Relaxed structures from a DFT study of the coincidence interface of Al(111) with Ti-terminated TiN(111)

They can include metastable forms and reference structures, such as a clean host or a free molecule. Learned potentials proposed many of the starting structures, and made any amorphous part.

A slab (Al52N36Ti48), relaxed in r2SCAN with the first 24 atoms held:
136
Lattice="9.8873 2.4465 0 -7.0623 7.3394 0 0 0 29.2971" pbc="T T F"
N 3.307 0.834 22.07
N 0.482 1.649 22.07
N 8.251 2.057 22.07
N -2.343 2.465 22.07
N 5.426 2.873 22.07
N 2.601 3.688 22.07
N -0.224 4.504 22.07
N -3.049 5.319 22.07
N 4.72 5.727 22.07
N -5.874 6.135 22.07
N 1.895 6.542 22.07
N -0.93 7.358 22.07
Ti 0.011 0.018 23.293
Ti 4.955 1.242 23.293
Ti 2.13 2.057 23.293
Ti -0.695 2.873 23.293
Ti 7.074 3.28 23.293
Ti -3.52 3.688 23.293
Ti 4.249 4.096 23.293
Ti 1.424 4.911 23.293
Ti -1.401 5.727 23.293
Ti -4.226 6.542 23.293
Ti 3.543 6.95 23.293
Ti 0.718 7.766 23.293
Al 1.442 0.843 6.551
Al -2.841 3.313 6.581
Al -0.004 3.288 6.588
Al 2.853 3.278 6.568
Al 5.656 3.296 6.568
Al 8.469 3.292 6.551
Al -4.212 5.736 6.588
Al -1.401 5.727 6.633
Al 1.41 5.686 6.581
Al 4.238 5.714 6.568
Al -2.771 8.181 6.581
Al 0.012 8.156 6.588
Al 2.835 8.153 6.551
Al 0.011 0.018 8.822
Al -1.448 2.494 8.886
Al 1.45 2.496 8.883
Al 4.262 2.475 8.944
Al 7.033 2.472 8.883
Al 2.839 4.895 8.944
Al 5.646 4.918 8.944
Al 1.423 7.302 8.886
Al 4.263 7.319 8.883
Al -4.177 7.385 8.886
Al -2.814 4.925 8.967
Al 0 4.904 8.967
Al -1.389 7.352 8.967
Al 0.011 1.748 11.022
Al -5.553 6.494 11.022
Al 1.339 8.939 11.022
Al 2.848 1.675 11.215
Al 7.046 4.093 11.215
Al 2.852 6.52 11.215
Al 5.68 1.634 11.298
Al -1.451 4.094 11.308
Al 1.401 4.087 11.298
Al 4.249 4.096 11.315
Al 0.038 6.5 11.308
Al -2.79 6.587 11.308
Al 5.665 6.566 11.298
Al 0.011 0.018 12.893
Al 5.256 2.867 13.75
Al 2.682 3.838 13.75
Al -0.192 4.711 13.739
Al -2.885 5.188 13.739
Al 4.809 5.582 13.75
Al -1.126 7.282 13.739
Al 7.669 1.908 13.764
Al 0.644 2.228 13.764
Al -2.24 2.437 13.754
Al -5.454 5.705 13.764
Al 1.867 6.645 13.754
Al -3.831 8.098 13.754
Ti 0.011 0.018 15.824
Ti 4.959 1.245 15.979
Ti 2.154 2.072 15.985
Ti -0.702 2.899 15.992
Ti 7.049 3.294 15.985
Ti -3.524 3.69 15.979
Ti 4.249 4.096 16.008
Ti 1.425 4.906 15.979
Ti -1.401 5.727 16.012
Ti -4.2 6.536 15.992
Ti 3.543 6.922 15.985
Ti 0.699 7.746 15.992
N 1.648 0.422 17.096
N -1.156 1.234 17.096
N 6.602 1.652 17.147
N 0.955 3.28 17.147
N -4.699 4.91 17.147
N 2.368 8.185 17.096
N 3.783 2.464 17.158
N -1.876 4.098 17.157
N 5.895 4.508 17.158
N 3.069 5.315 17.158
N 0.247 6.129 17.157
N -2.574 6.953 17.157
Ti 0.479 1.636 18.327
Ti 8.264 2.061 18.327
Ti -5.884 6.144 18.327
Ti 3.306 0.834 18.354
Ti -2.342 2.464 18.354
Ti 5.429 2.869 18.364
Ti 2.597 3.687 18.364
Ti -0.221 4.501 18.366
Ti -3.053 5.318 18.366
Ti 4.721 5.731 18.364
Ti 1.895 6.544 18.354
Ti -0.929 7.362 18.366
N 0.011 0.018 19.603
N 4.952 1.241 19.621
N 2.125 2.054 19.613
N -0.692 2.867 19.613
N 7.079 3.278 19.613
N -3.518 3.686 19.621
N 4.249 4.096 19.622
N 1.425 4.914 19.621
N -1.401 5.727 19.622
N -4.232 6.543 19.613
N 3.542 6.956 19.613
N 0.721 7.771 19.613
Ti 1.657 0.426 20.888
Ti -1.164 1.24 20.888
Ti 6.606 1.65 20.895
Ti 3.778 2.464 20.897
Ti 0.952 3.278 20.895
Ti -1.873 4.095 20.897
Ti 5.898 4.504 20.897
Ti -4.699 4.913 20.895
Ti 3.071 5.32 20.897
Ti 0.248 6.134 20.897
Ti -2.578 6.951 20.897
Ti 2.366 8.175 20.888

A slab (Al52N36Ti48), relaxed in r2SCAN with the first 24 atoms held:
136
Lattice="9.8873 2.4465 0 -7.0623 7.3394 0 0 0 29.2971" pbc="T T F"
N 3.308 0.831 22.07
N 0.483 1.646 22.07
N 8.251 2.054 22.07
N -2.342 2.462 22.07
N 5.426 2.869 22.07
N 2.601 3.685 22.07
N -0.224 4.5 22.07
N -3.049 5.316 22.07
N 4.72 5.724 22.07
N -5.874 6.131 22.07
N 1.895 6.539 22.07
N -0.93 7.355 22.07
Ti 0.012 0.015 23.293
Ti 4.955 1.238 23.293
Ti 2.13 2.054 23.293
Ti -0.694 2.869 23.293
Ti 7.074 3.277 23.293
Ti -3.519 3.685 23.293
Ti 4.249 4.093 23.293
Ti 1.424 4.908 23.293
Ti -1.401 5.724 23.293
Ti -4.226 6.539 23.293
Ti 3.543 6.947 23.293
Ti 0.718 7.762 23.293
Al 0.955 0.836 6.669
Al -0.466 3.273 6.667
Al 2.361 3.264 6.652
Al 5.182 3.288 6.652
Al 8.002 3.281 6.671
Al -4.687 5.733 6.671
Al -1.864 5.72 6.667
Al 0.957 5.71 6.671
Al 3.782 5.72 6.669
Al 6.603 5.732 6.667
Al -3.27 8.172 6.652
Al -0.464 8.169 6.669
Al 2.366 8.17 6.696
Al -1.876 2.467 9.002
Al 0.952 2.467 9.012
Al 3.778 2.462 9.008
Al 6.591 2.454 9.001
Al 9.417 2.475 9.015
Al -3.277 4.91 9.002
Al -0.461 4.901 9.002
Al 2.378 4.901 9.001
Al 5.196 4.907 9.012
Al 0.948 7.338 9.015
Al -4.697 7.369 9.001
Al -1.875 7.351 9.012
Al 3.796 7.358 9.015
Al 5.175 1.628 11.329
Al -0.484 1.678 11.308
Al 2.358 1.669 11.329
Al -1.872 4.093 11.299
Al 0.985 4.102 11.295
Al 3.802 4.088 11.329
Al 6.595 4.06 11.295
Al -0.474 6.502 11.308
Al 2.4 6.533 11.271
Al 5.231 6.545 11.308
Al -6.121 6.571 11.271
Al -3.308 6.562 11.295
Al 0.932 8.959 11.271
Al 2.366 8.17 13.613
Al 0.754 1.362 13.713
Al 8.122 2.905 13.66
Al 5.345 3.007 13.745
Al 2.523 3.546 13.745
Al -0.308 3.981 13.685
Al 7.137 5.24 13.685
Al -2.557 5.503 13.685
Al 4.338 5.63 13.713
Al -5.072 5.818 13.66
Al 1.223 6.001 13.66
Al -0.82 7.732 13.713
Al -3.595 8.171 13.745
Ti 3.528 6.969 15.944
Ti 0.745 7.764 15.944
Ti 2.825 9.777 15.944
Ti 4.971 1.256 15.986
Ti 2.138 2.031 15.986
Ti -0.729 2.803 15.972
Ti 7.02 3.303 16.004
Ti -3.56 3.748 15.972
Ti 4.226 4.098 15.986
Ti 1.429 4.848 16.004
Ti -1.326 5.727 15.972
Ti -4.176 6.573 16.004
N 1.656 0.413 17.141
N 6.614 1.648 17.141
N 0.934 3.246 17.14
N 8.707 3.658 17.143
N -1.872 4.093 17.115
N 5.88 4.533 17.14
N -4.712 4.935 17.143
N 3.065 5.324 17.141
N 0.278 6.132 17.143
N -2.541 6.946 17.14
N 3.778 2.462 17.152
N 2.366 8.17 17.152
Ti 0.477 1.636 18.348
Ti 8.248 2.054 18.347
Ti 4.714 5.733 18.348
Ti -5.872 6.134 18.347
Ti 1.897 6.536 18.347
Ti -0.919 7.355 18.348
Ti 3.315 0.831 18.362
Ti -2.35 2.471 18.352
Ti 5.422 2.876 18.362
Ti 2.598 3.678 18.362
Ti -0.228 4.49 18.352
Ti -3.037 5.317 18.352
N 0.009 0.013 19.618
N 4.96 1.239 19.617
N 2.129 2.05 19.617
N -0.697 2.867 19.614
N 7.073 3.279 19.615
N -3.521 3.688 19.614
N 4.246 4.096 19.617
N 1.423 4.906 19.615
N -1.397 5.723 19.614
N -4.223 6.539 19.615
N 3.542 6.95 19.618
N 0.721 7.762 19.618
Ti 1.66 0.423 20.895
Ti -1.167 1.239 20.893
Ti 6.604 1.646 20.895
Ti 3.778 2.462 20.896
Ti 0.952 3.276 20.894
Ti -1.872 4.093 20.895
Ti 5.896 4.502 20.894
Ti -4.696 4.909 20.893
Ti 3.072 5.316 20.895
Ti 0.248 6.13 20.893
Ti -2.576 6.947 20.894
Ti 2.366 8.17 20.892

A periodic cell (Al77N36Ti48), relaxed in r2SCAN with the first 37 atoms held:
161
Lattice="9.8873 2.4465 0 -7.0623 7.3394 0 0 0 23.5013" pbc="T T T"
Al 6.525 2.104 1.124
Al -1.913 2.465 1.143
Al 3.789 2.463 1.095
Al 0.879 2.618 1.122
Al -0.424 4.862 1.143
Al 5.379 4.905 1.122
Al -3.244 4.953 1.143
Al 2.732 5.011 1.124
Al -1.953 7.204 1.122
Al -4.951 7.612 1.124
Al 9.144 2.446 1.273
Al 1.126 7.108 1.273
Al 3.923 7.619 1.273
N -2.309 2.472 21.139
N -0.232 4.516 21.139
N -3.04 5.293 21.139
N 0.51 1.651 21.17
N 8.289 2.084 21.189
N 5.453 2.889 21.177
N 2.589 3.69 21.177
N 4.727 5.708 21.17
N -5.85 6.095 21.189
N 1.867 6.548 21.189
N -0.931 7.368 21.17
N -3.736 8.148 21.177
Ti 4.964 1.277 22.339
Ti 2.175 2.038 22.339
Ti -0.648 2.906 22.319
Ti -3.495 3.637 22.319
Ti 4.229 4.073 22.339
Ti -1.439 5.737 22.319
Ti 3.514 6.868 22.317
Ti -6.95 7.361 22.317
Ti 0.68 7.838 22.317
Ti 7.121 3.331 22.354
Ti 1.371 4.914 22.354
Ti -4.186 6.482 22.354
Al -0.468 1.644 3.48
Al 5.184 1.629 3.469
Al 2.37 1.672 3.469
Al -1.86 4.093 3.472
Al 0.996 4.097 3.456
Al 3.814 4.087 3.469
Al 6.602 4.064 3.456
Al -0.435 6.524 3.48
Al 2.432 6.534 3.532
Al -6.12 6.59 3.532
Al -3.292 6.566 3.456
Al 5.209 6.559 3.48
Al 0.932 8.942 3.532
Al 0.969 0.844 5.797
Al -0.443 3.272 5.763
Al 2.385 3.269 5.788
Al 5.19 3.276 5.788
Al 8.007 3.281 5.78
Al -4.673 5.74 5.78
Al -1.858 5.732 5.763
Al 0.972 5.706 5.78
Al 3.798 5.714 5.797
Al 6.606 5.723 5.763
Al -3.269 8.182 5.788
Al -0.461 8.169 5.797
Al 2.377 8.171 5.805
Al -1.863 2.475 8.084
Al 0.967 2.472 8.111
Al 6.596 2.467 8.101
Al 9.435 2.481 8.069
Al -3.261 4.905 8.084
Al -0.457 4.9 8.084
Al 2.383 4.891 8.101
Al 5.209 4.902 8.111
Al 0.951 7.342 8.069
Al -4.672 7.369 8.101
Al -1.87 7.352 8.111
Al 3.808 7.35 8.069
Al 3.789 2.463 8.152
Al 2.429 6.544 10.304
Al -6.127 6.583 10.304
Al 0.942 8.939 10.304
Al -0.519 1.644 10.379
Al -1.86 4.093 10.438
Al 0.987 4.091 10.41
Al 6.601 4.075 10.41
Al -0.41 6.48 10.379
Al -3.282 6.561 10.41
Al 5.235 6.603 10.379
Al 5.195 1.589 10.463
Al 2.331 1.682 10.463
Al 3.843 4.116 10.463
Al 0.535 1.599 12.826
Al -2.291 2.494 12.805
Al 5.459 2.949 12.806
Al 2.533 3.665 12.806
Al -0.26 4.52 12.805
Al -3.031 5.266 12.805
Al 4.669 5.713 12.826
Al -0.898 7.415 12.826
Al -3.686 8.113 12.806
Al 8.308 2.111 12.852
Al -5.837 6.065 12.852
Al 1.835 6.551 12.852
Ti 4.97 1.25 15.03
Ti 2.149 2.047 15.03
Ti -0.678 2.867 15.04
Ti 7.083 3.284 15.04
Ti -3.514 3.683 15.04
Ti 4.249 4.091 15.03
Ti 1.432 4.904 15.04
Ti -1.389 5.731 15.04
Ti -4.208 6.539 15.04
Ti 0.03 0.013 15.05
Ti 3.548 6.943 15.05
Ti 0.728 7.771 15.05
N 1.677 0.42 16.208
N -1.151 1.238 16.203
N 6.615 1.654 16.208
N 3.789 2.463 16.208
N 0.968 3.273 16.203
N -1.86 4.093 16.196
N 5.902 4.501 16.203
N -4.688 4.907 16.203
N 3.077 5.313 16.208
N 0.258 6.135 16.203
N -2.564 6.953 16.203
N 2.377 8.171 16.211
Ti 3.319 0.83 17.42
Ti 0.497 1.646 17.419
Ti 8.266 2.057 17.424
Ti -2.328 2.462 17.417
Ti 5.438 2.872 17.42
Ti 2.611 3.686 17.42
Ti -0.214 4.504 17.417
Ti -3.039 5.314 17.417
Ti 4.729 5.722 17.419
Ti -5.862 6.128 17.424
Ti 1.902 6.542 17.424
Ti -0.92 7.359 17.419
N 0.029 0.014 18.69
N 4.968 1.245 18.69
N 2.146 2.051 18.69
N -0.679 2.87 18.679
N 7.089 3.282 18.686
N -3.511 3.682 18.679
N 4.255 4.092 18.69
N 1.43 4.91 18.686
N -1.391 5.728 18.679
N -4.212 6.535 18.686
N 3.549 6.944 18.69
N 0.728 7.77 18.69
Ti -1.86 4.093 19.943
Ti -1.146 1.236 19.959
Ti 6.62 1.66 19.957
Ti 3.789 2.463 19.958
Ti 0.968 3.275 19.954
Ti 5.904 4.5 19.954
Ti -4.693 4.903 19.959
Ti 3.07 5.315 19.957
Ti 0.257 6.141 19.959
Ti -2.565 6.952 19.954
Ti -5.383 7.752 19.957
Ti 2.377 8.171 19.964

A periodic cell (Al76N36Ti48), relaxed in r2SCAN with the first 37 atoms held:
160
Lattice="9.8873 2.4465 0 -7.0623 7.3394 0 0 0 23.5013" pbc="T T T"
Al 6.525 2.104 1.124
Al -1.913 2.465 1.143
Al 3.789 2.462 1.095
Al 0.879 2.618 1.122
Al -0.424 4.862 1.143
Al 5.379 4.905 1.122
Al -3.245 4.953 1.143
Al 2.732 5.011 1.124
Al -1.953 7.204 1.122
Al -4.951 7.612 1.124
Al 9.144 2.446 1.273
Al 1.126 7.108 1.273
Al 3.923 7.619 1.273
N -2.309 2.472 21.139
N -0.232 4.516 21.139
N -3.041 5.292 21.139
N 0.51 1.651 21.17
N 8.289 2.084 21.189
N 5.453 2.889 21.177
N 2.589 3.69 21.177
N 4.726 5.708 21.17
N -5.85 6.094 21.189
N 1.867 6.548 21.189
N -0.931 7.368 21.17
N -3.736 8.148 21.177
Ti 4.964 1.277 22.339
Ti 2.175 2.038 22.339
Ti -0.648 2.906 22.319
Ti -3.495 3.637 22.319
Ti 4.229 4.073 22.339
Ti -1.439 5.737 22.319
Ti 3.514 6.868 22.317
Ti -6.95 7.361 22.317
Ti 0.68 7.838 22.317
Ti 7.121 3.331 22.354
Ti 1.371 4.913 22.354
Ti -4.187 6.482 22.354
Al -0.472 1.643 3.482
Al 5.179 1.63 3.473
Al 2.365 1.671 3.473
Al -1.865 4.091 3.475
Al 0.989 4.095 3.466
Al 3.804 4.087 3.474
Al 6.59 4.063 3.461
Al -0.438 6.525 3.483
Al 2.423 6.533 3.535
Al -6.125 6.59 3.534
Al -3.296 6.569 3.459
Al 5.201 6.56 3.483
Al 0.927 8.942 3.532
Al 0.955 0.843 5.804
Al -0.451 3.268 5.778
Al 2.369 3.268 5.81
Al 5.166 3.276 5.811
Al 7.994 3.283 5.791
Al -4.686 5.747 5.79
Al -1.867 5.734 5.774
Al 0.959 5.704 5.794
Al 3.78 5.716 5.813
Al 6.592 5.726 5.773
Al -3.279 8.183 5.8
Al -0.477 8.171 5.809
Al 2.363 8.176 5.815
Al 0.97 2.448 8.141
Al -1.876 2.473 8.085
Al 6.572 2.467 8.108
Al 9.418 2.482 8.085
Al -3.279 4.899 8.085
Al -0.471 4.894 8.099
Al 2.358 4.891 8.126
Al 5.187 4.899 8.118
Al -1.887 7.347 8.133
Al 0.931 7.344 8.082
Al -4.69 7.375 8.117
Al 3.788 7.356 8.077
Al 3.746 2.456 8.204
Al -6.126 6.643 10.317
Al 2.423 6.574 10.311
Al 0.887 8.935 10.319
Al -0.541 1.643 10.378
Al 1.024 3.974 10.441
Al -1.897 4.11 10.442
Al 6.591 4.081 10.412
Al -0.399 6.433 10.398
Al -3.331 6.6 10.428
Al 5.211 6.6 10.381
Al 5.125 1.582 10.488
Al 3.823 4.106 10.478
Al -3.692 8.138 12.745
Al 0.538 1.602 12.794
Al -2.292 2.497 12.802
Al 5.46 2.955 12.806
Al 2.53 3.677 12.804
Al -0.256 4.531 12.798
Al -3.033 5.263 12.804
Al 4.674 5.719 12.83
Al -5.836 6.07 12.847
Al -0.886 7.423 12.826
Al 8.311 2.104 12.857
Al 1.838 6.556 12.859
Ti 0.032 0.013 15.049
Ti 4.97 1.25 15.027
Ti 2.153 2.044 15
Ti -0.674 2.866 15.033
Ti 7.086 3.284 15.038
Ti -3.51 3.682 15.04
Ti 4.252 4.092 15.03
Ti 1.434 4.904 15.04
Ti -1.388 5.732 15.037
Ti -4.204 6.541 15.033
Ti 3.551 6.944 15.05
Ti 0.73 7.771 15.054
N 1.68 0.422 16.199
N -1.149 1.239 16.199
N 6.615 1.654 16.205
N 3.788 2.462 16.2
N 0.973 3.269 16.195
N -1.857 4.093 16.192
N 5.904 4.501 16.202
N -4.685 4.909 16.2
N 3.079 5.314 16.206
N 0.259 6.135 16.202
N -2.563 6.954 16.197
N 2.379 8.172 16.21
Ti 3.319 0.831 17.412
Ti 0.501 1.647 17.413
Ti 8.267 2.058 17.422
Ti -2.325 2.462 17.414
Ti 5.441 2.871 17.418
Ti 2.612 3.684 17.414
Ti -0.213 4.504 17.414
Ti -3.038 5.316 17.414
Ti 4.73 5.722 17.418
Ti -5.86 6.127 17.421
Ti 1.904 6.541 17.423
Ti -0.92 7.359 17.418
N 0.031 0.014 18.688
N 4.968 1.245 18.688
N 2.147 2.05 18.687
N -0.677 2.869 18.676
N 7.089 3.282 18.685
N -3.51 3.683 18.677
N 4.255 4.092 18.688
N 1.431 4.909 18.684
N -1.39 5.728 18.677
N -4.211 6.536 18.683
N 3.55 6.944 18.689
N 0.729 7.77 18.689
Ti -1.86 4.094 19.942
Ti -1.146 1.236 19.958
Ti 6.62 1.66 19.957
Ti 3.79 2.462 19.956
Ti 0.968 3.274 19.952
Ti 5.904 4.5 19.953
Ti -4.693 4.903 19.959
Ti 3.07 5.315 19.956
Ti 0.257 6.142 19.958
Ti -2.565 6.952 19.953
Ti -5.383 7.752 19.955
Ti 2.378 8.171 19.964

A periodic cell (Al76N36Ti48), relaxed in r2SCAN with the first 37 atoms held:
160
Lattice="9.8873 2.4465 0 -7.0623 7.3394 0 0 0 23.5013" pbc="T T T"
Al 6.525 2.104 1.124
Al -1.913 2.465 1.143
Al 3.789 2.462 1.095
Al 0.879 2.618 1.122
Al -0.424 4.862 1.143
Al 5.379 4.905 1.122
Al -3.245 4.953 1.143
Al 2.732 5.011 1.124
Al -1.953 7.204 1.122
Al -4.951 7.612 1.124
Al 9.144 2.446 1.273
Al 1.126 7.108 1.273
Al 3.923 7.619 1.273
N -2.309 2.472 21.139
N -0.232 4.516 21.139
N -3.041 5.292 21.139
N 0.51 1.651 21.17
N 8.289 2.084 21.189
N 5.453 2.889 21.177
N 2.589 3.69 21.177
N 4.726 5.708 21.17
N -5.85 6.094 21.189
N 1.867 6.548 21.189
N -0.931 7.368 21.17
N -3.736 8.148 21.177
Ti 4.964 1.277 22.339
Ti 2.175 2.038 22.339
Ti -0.648 2.906 22.319
Ti -3.495 3.637 22.319
Ti 4.229 4.073 22.339
Ti -1.439 5.737 22.319
Ti 3.514 6.868 22.317
Ti -6.95 7.361 22.317
Ti 0.68 7.838 22.317
Ti 7.121 3.331 22.354
Ti 1.371 4.913 22.354
Ti -4.187 6.482 22.354
Al -0.48 1.647 3.485
Al 5.169 1.635 3.475
Al 2.356 1.676 3.473
Al -1.876 4.101 3.473
Al 0.984 4.098 3.457
Al 3.798 4.091 3.474
Al 6.584 4.07 3.461
Al -0.449 6.53 3.48
Al 2.418 6.536 3.536
Al -6.134 6.596 3.536
Al -3.304 6.573 3.458
Al 5.193 6.565 3.485
Al 0.918 8.948 3.535
Al 0.954 0.848 5.823
Al -0.469 3.28 5.773
Al 2.357 3.277 5.805
Al 5.16 3.292 5.806
Al 7.98 3.29 5.791
Al -1.879 5.743 5.768
Al 0.945 5.717 5.787
Al 3.775 5.729 5.813
Al 6.583 5.74 5.774
Al -4.696 5.752 5.794
Al -3.295 8.197 5.806
Al -0.497 8.178 5.807
Al 2.354 8.182 5.816
Al -1.9 2.492 8.085
Al 0.931 2.488 8.123
Al 6.559 2.485 8.104
Al 9.396 2.504 8.069
Al -3.295 4.939 8.105
Al -0.504 4.921 8.101
Al 2.346 4.914 8.104
Al 5.18 4.927 8.132
Al -1.914 7.361 8.146
Al 0.919 7.364 8.063
Al 3.784 7.376 8.089
Al 3.756 2.479 8.176
Al -4.686 7.365 8.163
Al -6.188 6.633 10.313
Al 2.383 6.576 10.297
Al 0.899 8.974 10.297
Al -0.585 1.694 10.399
Al -1.91 4.128 10.438
Al 0.967 4.101 10.415
Al 6.538 4.057 10.421
Al -0.442 6.501 10.377
Al 5.241 6.731 10.425
Al 5.075 1.501 10.514
Al 2.293 1.676 10.476
Al 3.811 4.173 10.463
Al 0.532 1.592 12.821
Al 8.313 2.1 12.846
Al -2.3 2.47 12.802
Al 5.462 2.946 12.809
Al 2.53 3.672 12.807
Al -0.269 4.517 12.795
Al -3.047 5.254 12.754
Al 4.68 5.698 12.824
Al -0.897 7.418 12.827
Al -3.693 8.136 12.789
Al 4.073 8.487 12.826
Al 1.844 6.542 12.851
Ti 4.972 1.249 15.034
Ti 2.151 2.044 15.025
Ti -0.678 2.863 15.032
Ti 7.088 3.279 15.041
Ti -3.509 3.681 15.035
Ti 4.251 4.088 15.031
Ti 1.433 4.902 15.037
Ti -1.389 5.726 15.031
Ti -4.2 6.535 15.014
Ti 3.553 6.941 15.043
Ti -7.025 7.346 15.041
Ti 0.729 7.767 15.044
N -1.146 1.234 16.199
N 6.617 1.652 16.206
N 3.79 2.46 16.205
N 0.969 3.27 16.198
N -1.858 4.091 16.19
N 5.905 4.498 16.199
N -4.683 4.907 16.196
N 3.079 5.312 16.205
N 0.258 6.132 16.2
N -2.562 6.951 16.196
N -5.38 7.754 16.199
N 2.379 8.168 16.205
Ti 3.32 0.826 17.414
Ti 0.498 1.644 17.414
Ti 8.267 2.055 17.42
Ti -2.327 2.461 17.413
Ti 5.439 2.87 17.419
Ti 2.613 3.683 17.417
Ti -0.212 4.501 17.412
Ti -3.038 5.315 17.41
Ti 4.73 5.72 17.417
Ti -5.859 6.127 17.416
Ti 1.905 6.54 17.419
Ti -0.917 7.357 17.417
N 0.031 0.012 18.686
N 4.969 1.243 18.687
N 2.147 2.049 18.687
N -0.677 2.868 18.676
N 7.09 3.281 18.683
N -3.509 3.681 18.675
N 4.256 4.091 18.688
N 1.43 4.909 18.683
N -1.391 5.726 18.676
N -4.211 6.533 18.682
N 3.55 6.943 18.687
N 0.729 7.768 18.688
Ti -1.86 4.093 19.941
Ti -1.144 1.235 19.958
Ti 6.621 1.659 19.957
Ti 3.79 2.463 19.956
Ti 0.968 3.274 19.952
Ti 5.904 4.499 19.953
Ti -4.692 4.903 19.956
Ti 3.07 5.314 19.956
Ti 0.257 6.141 19.958
Ti -2.566 6.952 19.952
Ti -5.382 7.752 19.955
Ti 2.377 8.17 19.962

A periodic cell (Al76N36Ti48), relaxed in r2SCAN with the first 37 atoms held:
160
Lattice="9.8873 2.4465 0 -7.0623 7.3394 0 0 0 23.5013" pbc="T T T"
Al 6.525 2.104 1.124
Al -1.913 2.465 1.143
Al 3.789 2.462 1.095
Al 0.879 2.618 1.122
Al -0.424 4.862 1.143
Al 5.379 4.905 1.122
Al -3.245 4.953 1.143
Al 2.732 5.011 1.124
Al -1.953 7.204 1.122
Al -4.951 7.612 1.124
Al 9.144 2.446 1.273
Al 1.126 7.108 1.273
Al 3.923 7.619 1.273
N -2.309 2.472 21.139
N -0.232 4.516 21.139
N -3.041 5.292 21.139
N 0.51 1.651 21.17
N 8.289 2.084 21.189
N 5.453 2.889 21.177
N 2.589 3.69 21.177
N 4.726 5.708 21.17
N -5.85 6.094 21.189
N 1.867 6.548 21.189
N -0.931 7.368 21.17
N -3.736 8.148 21.177
Ti 4.964 1.277 22.339
Ti 2.175 2.038 22.339
Ti -0.648 2.906 22.319
Ti -3.495 3.637 22.319
Ti 4.229 4.073 22.339
Ti -1.439 5.737 22.319
Ti 3.514 6.868 22.317
Ti -6.95 7.361 22.317
Ti 0.68 7.838 22.317
Ti 7.121 3.331 22.354
Ti 1.371 4.913 22.354
Ti -4.187 6.482 22.354
Al -0.486 1.632 3.489
Al 5.171 1.619 3.47
Al 2.358 1.659 3.477
Al -1.874 4.084 3.479
Al 0.977 4.083 3.465
Al 3.797 4.075 3.471
Al 6.585 4.055 3.461
Al -0.447 6.515 3.483
Al 2.413 6.519 3.535
Al 5.192 6.548 3.483
Al -6.134 6.577 3.538
Al -3.304 6.555 3.463
Al 0.918 8.934 3.536
Al 0.942 0.819 5.817
Al 2.359 3.242 5.806
Al -0.465 3.261 5.782
Al 5.169 3.252 5.805
Al 7.986 3.263 5.795
Al -4.694 5.718 5.791
Al -1.877 5.713 5.784
Al 0.951 5.684 5.79
Al 3.776 5.69 5.806
Al 6.589 5.703 5.776
Al 2.348 8.145 5.821
Al -3.284 8.153 5.816
Al -0.484 8.154 5.811
Al -1.885 2.439 8.099
Al 0.929 2.447 8.127
Al 6.574 2.426 8.133
Al 9.403 2.446 8.081
Al -3.279 4.881 8.1
Al -0.488 4.905 8.132
Al 2.347 4.864 8.114
Al 5.184 4.866 8.114
Al -4.704 7.346 8.105
Al 0.917 7.305 8.099
Al 3.79 7.32 8.068
Al 3.758 2.43 8.162
Al -1.882 7.306 8.166
Al -6.154 6.541 10.303
Al 2.402 6.51 10.293
Al -0.574 1.542 10.4
Al 0.944 4.105 10.419
Al 6.579 4.054 10.412
Al -3.325 6.546 10.417
Al 5.206 6.566 10.374
Al 0.836 8.783 10.361
Al 5.15 1.527 10.492
Al 2.27 1.677 10.474
Al -1.845 4.102 10.45
Al 3.831 4.074 10.468
Al -0.883 7.44 12.737
Al 0.532 1.604 12.827
Al 8.322 2.135 12.842
Al -2.295 2.494 12.798
Al 5.447 2.955 12.805
Al 2.536 3.665 12.813
Al -0.245 4.503 12.808
Al -3.016 5.274 12.79
Al 4.674 5.711 12.825
Al 1.854 6.546 12.847
Al -3.691 8.123 12.805
Al -5.831 6.07 12.85
Ti 0.033 0.018 15.049
Ti 4.973 1.252 15.024
Ti 2.149 2.05 15.032
Ti -0.677 2.874 15.036
Ti 7.084 3.287 15.033
Ti -3.509 3.69 15.032
Ti 4.254 4.095 15.033
Ti 1.436 4.906 15.046
Ti -1.383 5.741 15.017
Ti -4.204 6.543 15.033
Ti 3.549 6.946 15.044
Ti 0.729 7.775 15.039
N 1.679 0.422 16.206
N -1.151 1.242 16.2
N 6.617 1.656 16.201
N 3.792 2.464 16.204
N 0.969 3.275 16.202
N -1.856 4.104 16.19
N 5.906 4.506 16.199
N -4.686 4.911 16.198
N 3.08 5.317 16.207
N 0.259 6.139 16.196
N -2.56 6.955 16.195
N 2.377 8.173 16.205
Ti 3.321 0.832 17.417
Ti 0.499 1.65 17.419
Ti 8.266 2.059 17.42
Ti -2.327 2.465 17.413
Ti 5.441 2.873 17.417
Ti 2.613 3.688 17.42
Ti -0.213 4.508 17.413
Ti -3.037 5.318 17.411
Ti 4.73 5.725 17.417
Ti -5.861 6.13 17.42
Ti 1.904 6.545 17.42
Ti -0.918 7.36 17.412
N 0.03 0.014 18.688
N 4.97 1.246 18.687
N 2.147 2.052 18.689
N -0.678 2.872 18.676
N 7.09 3.284 18.683
N -3.509 3.685 18.676
N 4.257 4.094 18.688
N 1.431 4.912 18.684
N -1.39 5.731 18.676
N -4.211 6.536 18.683
N 3.549 6.945 18.688
N 0.729 7.772 18.687
Ti -1.86 4.094 19.941
Ti -1.145 1.236 19.958
Ti 6.62 1.661 19.956
Ti 3.79 2.463 19.957
Ti 0.968 3.275 19.954
Ti 5.904 4.501 19.953
Ti -4.692 4.904 19.958
Ti 3.07 5.316 19.957
Ti 0.257 6.143 19.958
Ti -2.565 6.953 19.952
Ti -5.383 7.753 19.956
Ti 2.378 8.171 19.963
